Relaxed structures from a DFT study of S substituting for Rh at the coincidence interface of RhAl(110) with O-terminated α-quartz SiO2(0001)

They can include metastable forms and reference structures, such as a clean host or a free molecule. Learned potentials proposed many of the starting structures, and made any amorphous part.

A periodic cell (Al64Rh63S), relaxed in r2SCAN:
128
Lattice="11.9142 0 0 0 11.9142 0 0 0 11.9142" pbc="T T T"
Rh 5.957 0 0.002
Rh 5.957 2.984 -0.001
Rh 0 5.958 0.003
Rh 2.983 5.958 -0.001
Rh 8.93 5.957 -0.001
Rh 5.956 8.931 -0.001
S 0.006 11.885 0.446
Al 1.535 1.541 1.498
Al 4.472 1.486 1.485
Al 7.442 1.486 1.484
Al 10.379 1.539 1.495
Al 1.485 4.472 1.484
Al 4.467 4.466 1.485
Al 7.448 4.466 1.485
Al 10.428 4.472 1.484
Al 1.485 7.443 1.485
Al 4.467 7.448 1.485
Al 7.447 7.448 1.485
Al 10.428 7.443 1.485
Al 1.544 10.37 1.505
Al 4.473 10.429 1.485
Al 7.44 10.429 1.485
Al 10.37 10.372 1.504
Rh 2.983 0.001 2.982
Rh 5.957 0.001 2.985
Rh 8.931 0.001 2.981
Rh 11.913 0.002 2.998
Rh -0.001 2.984 2.982
Rh 2.992 2.992 2.987
Rh 5.957 2.979 2.979
Rh 8.923 2.992 2.987
Rh 0 5.957 2.985
Rh 2.978 5.957 2.979
Rh 5.957 5.957 2.975
Rh 8.935 5.957 2.979
Rh -0.001 8.929 2.984
Rh 2.993 8.922 2.988
Rh 5.957 8.935 2.979
Rh 8.92 8.922 2.989
Al 1.489 1.491 4.462
Al 4.469 1.488 4.47
Al 7.445 1.488 4.469
Al 10.424 1.491 4.461
Al 1.488 4.468 4.47
Al 4.472 4.471 4.474
Al 7.443 4.471 4.474
Al 10.425 4.468 4.47
Al 1.488 7.446 4.47
Al 4.472 7.442 4.474
Al 7.441 7.442 4.474
Al 10.425 7.446 4.47
Al 1.49 10.424 4.462
Al 4.469 10.427 4.47
Al 7.444 10.427 4.47
Al 10.424 10.423 4.462
Rh 0 0 5.93
Rh 2.98 0.001 5.958
Rh 5.957 0 5.961
Rh 8.933 0 5.958
Rh -0.001 2.981 5.958
Rh 2.978 2.978 5.957
Rh 5.957 2.976 5.961
Rh 8.936 2.977 5.957
Rh 0 5.957 5.961
Rh 2.975 5.957 5.961
Rh 5.957 5.957 5.964
Rh 8.938 5.957 5.961
Rh 0 8.932 5.959
Rh 2.978 8.937 5.957
Rh 5.957 8.938 5.961
Rh 8.936 8.937 5.958
Al 1.483 1.484 7.443
Al 10.43 1.484 7.443
Al 4.465 4.465 7.449
Al 7.449 4.465 7.449
Al 4.465 7.449 7.449
Al 7.448 7.449 7.449
Al 1.483 10.431 7.443
Al 10.431 10.431 7.443
Al 4.463 1.486 7.451
Al 7.451 1.485 7.451
Al 1.485 4.462 7.452
Al 10.428 4.462 7.452
Al 1.485 7.452 7.451
Al 10.428 7.452 7.451
Al 4.463 10.43 7.451
Al 7.451 10.429 7.451
Rh 0 0.001 8.894
Rh 2.972 0.001 8.939
Rh 5.956 0 8.935
Rh 8.942 0 8.938
Rh -0.001 2.974 8.937
Rh 2.979 2.979 8.932
Rh 5.957 2.978 8.936
Rh 8.934 2.979 8.931
Rh 0 5.957 8.934
Rh 2.977 5.957 8.937
Rh 5.957 5.957 8.939
Rh 8.937 5.957 8.937
Rh -0.001 8.942 8.938
Rh 2.979 8.935 8.931
Rh 5.956 8.937 8.936
Rh 8.933 8.935 8.931
Al 1.461 1.466 10.444
Al 4.467 1.487 10.427
Al 7.446 1.486 10.427
Al 10.452 1.465 10.444
Al 1.485 4.467 10.427
Al 4.464 4.464 10.424
Al 7.45 4.464 10.424
Al 10.428 4.468 10.427
Al 1.486 7.448 10.427
Al 10.428 7.448 10.427
Al 4.464 7.45 10.423
Al 7.449 7.45 10.424
Al 1.467 10.447 10.439
Al 4.467 10.428 10.427
Al 7.445 10.429 10.427
Al 10.447 10.449 10.44
Rh 3.043 0.002 11.903
Rh 8.871 0 11.902
Rh -0.001 3.047 11.902
Rh 2.979 2.978 11.908
Rh 8.934 2.979 11.907
Rh 5.957 5.957 11.911
Rh -0.001 8.868 11.901
Rh 2.979 8.936 11.908
Rh 8.934 8.936 11.907

A periodic cell (Al61O72Rh60SSi30), relaxed in r2SCAN with the first 38 atoms held:
224
Lattice="0 8.4245 0 -14.8926 0 0 0.5693 0.2004 23.4122" pbc="T T T"
Al -10.177 3.389 0.026
Al -4.3 7.672 0.021
Rh -2.67 1.131 0.125
Al -13.15 7.569 0.123
Rh -14.691 1.071 0.217
Rh -8.863 1.084 0.192
Rh -11.723 1.167 0.22
Rh -5.828 1.233 0.186
Rh -11.788 5.259 0.218
Rh -14.634 5.407 0.199
Rh -8.808 5.444 0.193
Rh -5.75 5.397 0.224
Rh -2.781 5.425 0.198
Si -7.641 7.001 20.704
Si -2.621 7.114 20.727
Si -10.2 2.523 20.787
Si -0.187 2.791 20.788
Si -5.125 2.963 20.756
Si -12.622 6.789 20.821
O -1.437 8.027 21.31
O -3.936 3.695 21.536
O -11.61 2.44 21.59
O -14.025 6.661 21.62
O -8.972 6.839 21.62
O -6.437 7.47 21.654
O -1.427 2.673 21.831
O -6.325 2.757 21.832
O -9.073 2.814 21.922
O -14.063 3.468 21.922
O -3.625 6.866 21.979
O -11.574 7.216 22.04
Al -0.347 7.653 22.608
Al -12.498 3.417 22.828
Al -9.851 7.687 22.899
Al -3.614 3.521 23.243
Al -6.742 3.625 23.315
Al -0.682 3.595 23.274
Al -6.664 7.776 23.361
Al -1.286 1.242 2.146
Al -7.274 1.263 2.137
Al -4.254 1.273 2.083
Rh -2.767 3.344 2.118
Rh -14.692 3.365 2.133
Al -7.252 5.487 2.131
Al -1.296 5.475 2.118
Al -13.202 1.261 2.169
Al -10.225 1.251 2.174
Rh -11.707 3.347 2.185
Rh -8.717 3.377 2.159
Rh -5.755 3.375 2.158
Al -13.199 5.451 2.194
Al -10.23 5.479 2.168
Al -4.26 5.473 2.155
Rh -14.702 7.544 2.193
Rh -11.682 7.565 2.185
Rh -8.728 7.583 2.187
Rh -5.753 7.6 2.165
Rh -2.788 7.601 2.172
Al -13.197 3.36 4.217
Al -10.225 3.371 4.225
Al -7.231 3.38 4.224
Al -4.268 3.372 4.197
Al -1.279 3.368 4.186
Al -13.194 7.572 4.212
Al -7.249 7.592 4.224
Al -4.256 7.596 4.216
Al -1.297 7.574 4.228
Rh -14.686 1.252 4.262
Rh -11.706 1.261 4.284
Rh -8.729 1.287 4.277
Rh -5.749 1.276 4.259
Rh -2.778 1.283 4.264
Rh -14.694 5.471 4.274
Rh -11.705 5.476 4.284
Rh -8.723 5.48 4.278
Rh -5.754 5.497 4.272
Rh -2.777 5.47 4.255
Al -10.2 7.581 4.251
Al -1.275 1.258 6.344
Rh -14.683 3.372 6.31
Rh -11.708 3.371 6.342
Rh -8.731 3.39 6.34
Rh -5.755 3.389 6.341
Rh -2.788 3.388 6.318
Rh -14.675 7.561 6.33
Rh -11.709 7.584 6.342
Rh -8.717 7.598 6.35
Rh -5.754 7.606 6.346
Rh -2.78 7.588 6.333
Al -13.19 1.254 6.379
Al -10.208 1.27 6.39
Al -7.239 1.276 6.378
Al -4.264 1.274 6.376
Al -13.189 5.47 6.386
Al -10.217 5.48 6.39
Al -7.238 5.498 6.391
Al -4.268 5.497 6.377
Al -1.294 5.482 6.369
Al -1.29 3.411 8.324
Rh -14.651 1.212 8.403
Rh -11.689 1.271 8.431
Rh -8.719 1.27 8.449
Rh -5.746 1.277 8.449
Rh -2.698 1.252 8.408
Al -13.219 3.347 8.448
Al -7.264 3.391 8.43
Al -4.292 3.39 8.424
Rh -8.724 5.51 8.441
Al -1.209 7.533 8.411
Al -10.232 7.587 8.438
Al -10.217 3.379 8.466
Rh -14.677 5.451 8.454
Rh -11.711 5.457 8.456
Rh -5.754 5.519 8.472
Rh -2.792 5.516 8.451
Al -13.195 7.564 8.481
Al -7.217 7.614 8.513
Al -4.295 7.605 8.483
Rh 0.006 3.252 10.324
Rh -11.757 3.273 10.397
Rh -5.773 3.344 10.403
Rh -8.73 3.35 10.384
Rh -2.828 3.407 10.355
Rh -11.723 7.537 10.39
Rh -8.77 7.541 10.401
Rh -2.643 7.693 10.395
Rh 0.209 7.424 10.505
Rh -5.706 7.618 10.557
Al -13.147 1.211 10.711
Al -10.239 1.302 10.695
Al -4.33 1.284 10.695
S -1.654 1.442 10.684
Al -13.26 5.391 10.739
Al -7.274 5.572 10.659
Al -1.333 5.396 10.788
Al -10.187 5.467 10.76
Al -7.219 1.296 10.908
Al -4.214 5.581 10.864
O -9.828 0.308 12.129
O -12.661 4.47 12.168
O -7.065 4.672 12.188
O -13.467 1.479 12.399
O -4.104 1.416 12.532
O -10.391 5.654 12.499
O -7.569 1.456 12.642
Al -3.985 3.26 12.644
Al -1.794 7.352 12.624
O -4.56 5.106 12.671
O -1.452 5.57 12.695
O -5.468 7.598 12.817
O -0.221 7.956 12.945
Si -8.75 0.594 13.326
Si -11.509 4.807 13.286
Si -6.035 4.842 13.404
Si -4.509 0.186 13.531
Si -14.002 0.535 13.567
O -2.597 3.342 13.647
O -10.782 3.497 13.914
O -8.148 7.644 13.93
O -5.439 3.352 13.978
Si -1.644 4.559 13.975
O -2.999 7.81 14.004
O -12.775 8.104 14.202
O -0.239 3.977 14.503
O -12.244 5.546 14.522
O -9.533 1.302 14.555
O -6.759 5.528 14.665
O 0.188 1.358 14.771
O -4.92 0.953 14.902
Si -10.291 2.588 15.148
O -2.291 5.523 15.113
Si -7.709 6.766 15.191
Si -12.66 6.901 15.272
Si -5.348 2.439 15.377
Si -0.192 2.716 15.528
Si -2.787 6.991 15.497
O -11.593 2.192 16.023
O -6.799 2.428 16.019
O -9.061 6.333 15.979
O -14.1 6.742 16.002
O -1.634 2.537 16.224
O -9.257 3.316 16.174
O -4.224 6.954 16.157
O -4.234 3.08 16.348
O -6.789 7.55 16.268
O -11.549 7.211 16.396
O -1.651 7.692 16.387
O -14.007 3.067 16.661
Si -7.919 3.021 17.026
Si -10.101 6.968 17.054
Si -0.261 7.226 17.118
Si -5.455 7.346 17.145
Si -12.522 2.791 17.195
Si -2.851 2.926 17.197
O -9.613 8.407 17.588
O -7.405 4.41 17.651
O -11.962 4.184 17.777
O -5.148 0.322 17.879
O 0.284 8.499 17.947
O -2.533 4.312 17.966
O -0.522 5.992 18.118
O -8.115 1.976 18.236
O -5.568 6.147 18.207
O -2.993 1.75 18.285
O -12.583 1.721 18.4
O -10.214 6.003 18.353
Si -8.861 0.679 18.83
Si -6.467 4.967 18.842
Si -4.049 0.756 18.991
Si -11.123 4.837 18.988
Si -1.418 4.942 18.956
Si -13.611 0.683 19.063
O -5.543 3.783 19.418
O -0.457 3.772 19.541
O -3.3 7.839 19.457
O -7.827 8.066 19.491
O -10.205 3.734 19.708
O -12.713 7.942 19.714
O -9.895 1.147 19.992
O -7.36 5.551 20.042
O -12.143 5.43 20.111
O 0.431 1.423 20.221
O -2.104 5.677 20.2
O -4.723 1.473 20.25

A periodic cell (Al61O72Rh60SSi30), relaxed in r2SCAN with the first 38 atoms held:
224
Lattice="0 8.4245 0 -14.8926 0 0 0.5693 0.2004 23.4122" pbc="T T T"
Al -10.177 3.389 0.026
Al -4.3 7.672 0.021
Rh -2.67 1.131 0.125
Al -13.15 7.569 0.123
Rh -14.691 1.071 0.217
Rh -8.863 1.084 0.192
Rh -11.723 1.167 0.22
Rh -5.828 1.233 0.186
Rh -11.788 5.259 0.218
Rh -14.634 5.407 0.199
Rh -8.808 5.444 0.193
Rh -5.75 5.397 0.224
Rh -2.781 5.425 0.198
Si -7.641 7.001 20.704
Si -2.621 7.114 20.727
Si -10.2 2.523 20.787
Si -0.187 2.791 20.788
Si -5.125 2.963 20.756
Si -12.622 6.789 20.821
O -1.437 8.027 21.31
O -3.936 3.695 21.536
O -11.61 2.44 21.59
O -14.025 6.661 21.62
O -8.972 6.839 21.62
O -6.437 7.47 21.654
O -1.427 2.673 21.831
O -6.325 2.757 21.832
O -9.073 2.814 21.922
O -14.063 3.468 21.922
O -3.625 6.866 21.979
O -11.574 7.216 22.04
Al -0.347 7.653 22.608
Al -12.498 3.417 22.828
Al -9.851 7.687 22.899
Al -3.614 3.521 23.243
Al -6.742 3.625 23.315
Al -0.682 3.595 23.274
Al -6.664 7.776 23.361
Al -1.284 1.236 2.146
Al -7.274 1.257 2.136
Al -4.251 1.266 2.084
Rh -2.762 3.337 2.114
Rh -14.689 3.36 2.129
Al -7.251 5.48 2.128
Al -1.292 5.467 2.119
Al -10.226 1.245 2.174
Al -13.202 1.256 2.172
Rh -11.709 3.342 2.187
Rh -8.716 3.371 2.156
Rh -5.75 3.368 2.156
Al -13.198 5.444 2.196
Al -10.231 5.473 2.168
Al -4.257 5.465 2.154
Rh -14.7 7.538 2.195
Rh -11.681 7.561 2.183
Rh -8.727 7.578 2.184
Rh -5.751 7.595 2.161
Rh -2.784 7.593 2.166
Al -13.202 3.353 4.23
Al -10.225 3.363 4.222
Al -7.228 3.37 4.217
Al -4.254 3.361 4.2
Al -1.273 3.358 4.195
Rh -2.769 5.461 4.248
Al -13.193 7.566 4.212
Al -10.201 7.573 4.248
Al -7.248 7.583 4.216
Al -4.25 7.585 4.21
Al -1.293 7.565 4.226
Rh -14.685 1.253 4.263
Rh -11.704 1.255 4.287
Rh -8.727 1.278 4.276
Rh -5.746 1.266 4.253
Rh -2.772 1.27 4.255
Rh -14.691 5.456 4.281
Rh -11.705 5.468 4.284
Rh -8.722 5.472 4.273
Rh -5.75 5.486 4.262
Rh -14.68 3.358 6.347
Rh -11.699 3.365 6.343
Rh -8.725 3.378 6.331
Rh -5.753 3.377 6.325
Rh -2.769 3.367 6.31
Rh -14.678 7.567 6.321
Rh -11.709 7.57 6.337
Rh -8.714 7.587 6.344
Rh -5.754 7.587 6.327
Rh -2.768 7.576 6.319
Al -13.186 1.249 6.379
Al -10.206 1.258 6.392
Al -7.231 1.262 6.379
Al -4.261 1.261 6.367
Al -1.278 1.256 6.364
Al -13.195 5.461 6.392
Al -10.211 5.47 6.385
Al -7.233 5.484 6.385
Al -4.254 5.475 6.363
Al -1.283 5.459 6.379
Rh -14.635 1.247 8.437
Rh -2.759 1.248 8.394
Rh -11.689 1.253 8.432
Rh -8.713 1.259 8.448
Rh -5.75 1.256 8.446
Al -7.253 3.374 8.414
Al -4.293 3.359 8.395
Rh -8.717 5.493 8.438
Rh -2.765 5.464 8.396
Al -10.225 7.575 8.43
Al -4.313 7.579 8.428
Al -1.243 7.579 8.429
Al -13.198 3.339 8.472
Al -1.252 3.334 8.463
Al -10.196 3.363 8.456
Rh -14.668 5.406 8.47
Rh -11.707 5.447 8.457
Rh -5.747 5.497 8.461
Al -13.189 7.555 8.457
Al -7.216 7.597 8.507
Rh -2.77 7.493 10.345
Rh -11.698 3.252 10.377
Rh -8.689 3.331 10.381
Rh -5.776 3.306 10.383
Rh -2.92 3.471 10.385
Rh 0.185 7.419 10.444
Rh -11.724 7.53 10.383
Rh -8.773 7.526 10.395
Rh -5.704 7.606 10.538
Al -13.236 1.204 10.711
Al -4.119 1.246 10.696
Rh -1.302 1.186 10.73
Al -10.227 1.282 10.682
Al -13.185 5.44 10.699
Al -10.165 5.455 10.749
Al -7.262 5.563 10.665
Al -1.398 5.482 10.825
Al -7.188 1.255 10.91
Al -4.307 5.535 10.901
S -0.685 3.228 11.024
O -9.833 0.292 12.12
O -12.712 4.432 12.105
O -7.133 4.664 12.208
O -13.344 1.409 12.426
O -4.089 1.439 12.547
O -10.463 5.649 12.47
O -7.582 1.452 12.631
Al -1.738 7.511 12.584
Al -4 3.272 12.683
O -4.629 5.099 12.694
O -1.474 5.673 12.701
O -5.469 7.628 12.784
Si -11.577 4.787 13.25
O -0.204 7.982 13.181
Si -8.763 0.594 13.323
Si -6.095 4.81 13.42
Si -4.512 0.197 13.526
Si -13.927 0.562 13.648
O -2.615 3.424 13.674
O -10.826 3.498 13.892
O -8.163 7.649 13.941
O -5.479 3.332 13.99
Si -1.653 4.644 13.976
O -3.004 7.856 13.991
O -12.71 8.129 14.3
O -9.558 1.315 14.536
O -0.247 4.061 14.506
O -12.318 5.534 14.476
O -6.785 5.523 14.681
O 0.326 1.485 14.81
O -4.954 0.944 14.899
Si -10.319 2.6 15.132
O -2.296 5.575 15.136
Si -7.722 6.771 15.203
Si -12.672 6.868 15.298
Si -5.367 2.424 15.391
Si -0.165 2.812 15.542
Si -2.785 7.05 15.485
O -11.618 2.219 16.02
O -6.814 2.42 16.039
O -9.064 6.327 15.993
O -14.117 6.73 16.018
O -1.613 2.571 16.216
O -9.271 3.323 16.15
O -4.221 6.999 16.154
O -4.234 3.063 16.34
O -6.797 7.557 16.271
O -11.564 7.1 16.443
O -1.652 7.748 16.384
O -14.008 3.19 16.699
Si -7.945 3.023 17.025
Si -10.1 6.945 17.078
Si -0.279 7.239 17.119
Si -5.459 7.352 17.143
Si -12.528 2.829 17.201
Si -2.846 2.921 17.185
O -9.641 8.405 17.587
O -7.426 4.407 17.657
O -11.916 4.198 17.784
O -5.169 0.321 17.899
O -2.552 4.297 17.983
O 0.283 8.5 17.955
O -0.564 6.007 18.117
O -8.153 1.979 18.232
O -5.569 6.133 18.185
O -2.988 1.728 18.257
O -12.601 1.741 18.392
O -10.168 6.008 18.401
Si -8.881 0.674 18.829
Si -6.471 4.963 18.836
Si -4.046 0.754 18.986
Si -11.098 4.846 19.006
Si -1.433 4.939 18.959
Si -13.611 0.688 19.063
O -5.55 3.778 19.417
O -0.46 3.777 19.545
O -3.301 7.836 19.456
O -7.84 8.067 19.491
O -10.188 3.739 19.723
O -12.709 7.948 19.717
O -9.909 1.142 19.996
O -7.351 5.555 20.041
O -12.138 5.429 20.117
O 0.433 1.423 20.227
O -2.11 5.671 20.212
O -4.705 1.479 20.251

A periodic cell (Al61O72Rh60SSi30), relaxed in r2SCAN with the first 38 atoms held:
224
Lattice="0 8.4245 0 -14.8926 0 0 0.5693 0.2004 23.4122" pbc="T T T"
Al -10.177 3.389 0.026
Al -4.3 7.672 0.021
Rh -2.67 1.131 0.125
Al -13.15 7.569 0.123
Rh -14.691 1.071 0.217
Rh -8.863 1.084 0.192
Rh -11.723 1.167 0.22
Rh -5.828 1.233 0.186
Rh -11.788 5.259 0.218
Rh -14.634 5.407 0.199
Rh -8.808 5.444 0.193
Rh -5.75 5.397 0.224
Rh -2.781 5.425 0.198
Si -7.641 7.001 20.704
Si -2.621 7.114 20.727
Si -10.2 2.523 20.787
Si -0.187 2.791 20.788
Si -5.125 2.963 20.756
Si -12.622 6.789 20.821
O -1.437 8.027 21.31
O -3.936 3.695 21.536
O -11.61 2.44 21.59
O -14.025 6.661 21.62
O -8.972 6.839 21.62
O -6.437 7.47 21.654
O -1.427 2.673 21.831
O -6.325 2.757 21.832
O -9.073 2.814 21.922
O -14.063 3.468 21.922
O -3.625 6.866 21.979
O -11.574 7.216 22.04
Al -0.347 7.653 22.608
Al -12.498 3.417 22.828
Al -9.851 7.687 22.899
Al -3.614 3.521 23.243
Al -6.742 3.625 23.315
Al -0.682 3.595 23.274
Al -6.664 7.776 23.361
Al -1.289 1.242 2.141
Al -7.287 1.264 2.136
Al -4.262 1.27 2.079
Rh -2.773 3.34 2.104
Rh -14.691 3.368 2.128
Al -7.263 5.488 2.131
Al -4.27 5.469 2.149
Al -1.297 5.474 2.113
Al -13.204 1.267 2.172
Al -10.232 1.257 2.179
Rh -11.711 3.354 2.194
Rh -8.729 3.38 2.164
Rh -5.77 3.373 2.152
Al -13.199 5.457 2.196
Al -10.236 5.486 2.171
Rh -14.704 7.546 2.188
Rh -11.687 7.576 2.188
Rh -8.741 7.586 2.189
Rh -5.767 7.598 2.157
Rh -2.795 7.597 2.157
Rh -5.771 1.27 4.247
Rh -2.792 1.275 4.235
Al -13.205 3.375 4.224
Al -10.237 3.385 4.238
Al -7.25 3.38 4.226
Al -4.285 3.366 4.178
Al -1.287 3.367 4.174
Rh -2.788 5.464 4.227
Al -13.201 7.584 4.218
Al -7.269 7.591 4.221
Al -4.271 7.589 4.197
Al -1.308 7.575 4.21
Rh -14.692 1.26 4.251
Rh -11.714 1.276 4.306
Rh -8.745 1.292 4.288
Rh -14.701 5.476 4.268
Rh -11.713 5.501 4.297
Rh -8.742 5.485 4.288
Rh -5.773 5.493 4.259
Al -10.214 7.592 4.264
Al -4.298 1.261 6.346
Al -1.305 1.258 6.327
Rh -14.696 3.372 6.301
Rh -5.778 3.382 6.327
Rh -2.81 3.367 6.266
Al -4.283 5.479 6.345
Al -1.312 5.477 6.345
Rh -14.698 7.587 6.308
Rh -5.777 7.589 6.324
Rh -2.798 7.577 6.288
Al -13.199 1.284 6.38
Al -10.226 1.29 6.414
Al -7.253 1.274 6.388
Rh -11.72 3.428 6.372
Rh -8.755 3.395 6.356
Al -13.208 5.497 6.392
Al -10.241 5.504 6.432
Al -7.259 5.49 6.393
Rh -11.72 7.606 6.379
Rh -8.735 7.602 6.361
Al -1.353 3.356 8.302
Rh -2.796 1.23 8.35
Rh 0.201 1.245 8.403
Rh -5.764 1.256 8.449
Al -7.266 3.377 8.434
Al -4.302 3.363 8.402
Rh -2.813 5.467 8.362
Rh 0.176 5.47 8.387
Al -13.244 7.632 8.436
Al -4.319 7.576 8.423
Al -1.282 7.586 8.4
Rh -11.704 1.275 8.479
Rh -8.739 1.269 8.469
Al -13.235 3.386 8.457
Al -10.234 3.408 8.501
Rh -8.742 5.504 8.463
Rh -5.766 5.491 8.459
Al -10.221 7.616 8.483
Al -7.212 7.605 8.503
Rh -11.761 5.561 8.583
Rh -0.031 3.348 10.29
Rh -2.841 3.38 10.33
Rh -11.773 3.257 10.424
Rh -8.709 3.32 10.407
Rh -5.764 3.287 10.403
Rh -2.746 7.42 10.352
Rh -8.711 7.52 10.402
Rh 0.121 7.344 10.456
Rh -5.672 7.583 10.54
S -12.403 7.012 10.649
Al -4.09 1.198 10.691
Rh -1.369 1.176 10.66
Al -13.423 1.318 10.673
Al -10.251 1.303 10.682
Al -7.231 5.536 10.655
Al -10.097 5.422 10.791
Al -7.166 1.246 10.913
Al -1.425 5.337 10.877
Al -4.274 5.468 10.868
Al -13.486 5.071 11.066
O -9.866 0.257 12.071
O -7.079 4.622 12.189
O -13.346 1.269 12.39
O -12.592 4.287 12.359
O -4.08 1.395 12.539
O -10.377 5.63 12.497
O -7.615 1.415 12.621
Al -3.963 3.229 12.642
Al -1.75 7.463 12.587
O -4.583 5.063 12.683
O -1.484 5.626 12.728
O -5.47 7.594 12.782
O -0.248 7.945 13.244
Si -8.796 0.532 13.288
Si -11.405 4.764 13.372
Si -6.051 4.78 13.411
Si -4.504 0.157 13.523
O -2.561 3.345 13.623
Si -13.929 0.494 13.657
O -8.171 7.584 13.888
O -5.443 3.302 13.984
O -10.603 3.497 13.965
Si -1.653 4.589 13.989
O -3.01 7.796 13.991
O -12.71 8.054 14.29
O -9.562 1.21 14.549
O -0.229 4.044 14.51
O -12.13 5.51 14.611
O -6.767 5.492 14.662
O -14.5 1.477 14.806
O -4.929 0.913 14.896
O -2.334 5.498 15.145
Si -10.246 2.52 15.185
Si -7.707 6.746 15.173
Si -5.322 2.399 15.385
Si -12.607 6.852 15.352
Si -0.121 2.792 15.543
Si -2.772 6.996 15.484
O -11.597 2.198 16.017
O -9.046 6.329 15.994
O -6.752 2.399 16.069
O -14.055 6.675 16.057
O -1.567 2.541 16.221
O -9.22 3.208 16.234
O -4.194 6.979 16.18
O -6.77 7.543 16.228
O -4.178 3.043 16.317
O -1.606 7.69 16.345
O -11.528 7.194 16.495
O -13.971 3.193 16.696
Si -7.868 2.992 17.073
Si -10.055 6.976 17.093
Si -0.242 7.217 17.118
Si -5.45 7.356 17.133
Si -12.493 2.829 17.201
Si -2.805 2.905 17.181
O -9.56 8.433 17.58
O -7.39 4.411 17.653
O -11.872 4.202 17.77
O -5.157 0.332 17.878
O 0.307 8.503 17.93
O -2.521 4.288 17.969
O -0.546 6.014 18.143
O -5.574 6.162 18.202
O -2.965 1.721 18.26
O -8.046 1.982 18.313
O -12.584 1.751 18.401
O -10.141 6.03 18.41
Si -8.836 0.689 18.849
Si -6.457 4.977 18.845
Si -4.042 0.755 18.979
Si -11.074 4.859 19.003
Si -1.424 4.941 18.964
Si -13.603 0.694 19.056
O -5.533 3.795 19.422
O -0.452 3.782 19.55
O -3.304 7.836 19.457
O -7.816 8.063 19.498
O -10.179 3.746 19.729
O -12.71 7.953 19.721
O -9.897 1.147 19.99
O -7.354 5.551 20.047
O -12.13 5.438 20.103
O 0.427 1.425 20.213
O -4.709 1.483 20.238
O -2.119 5.668 20.209
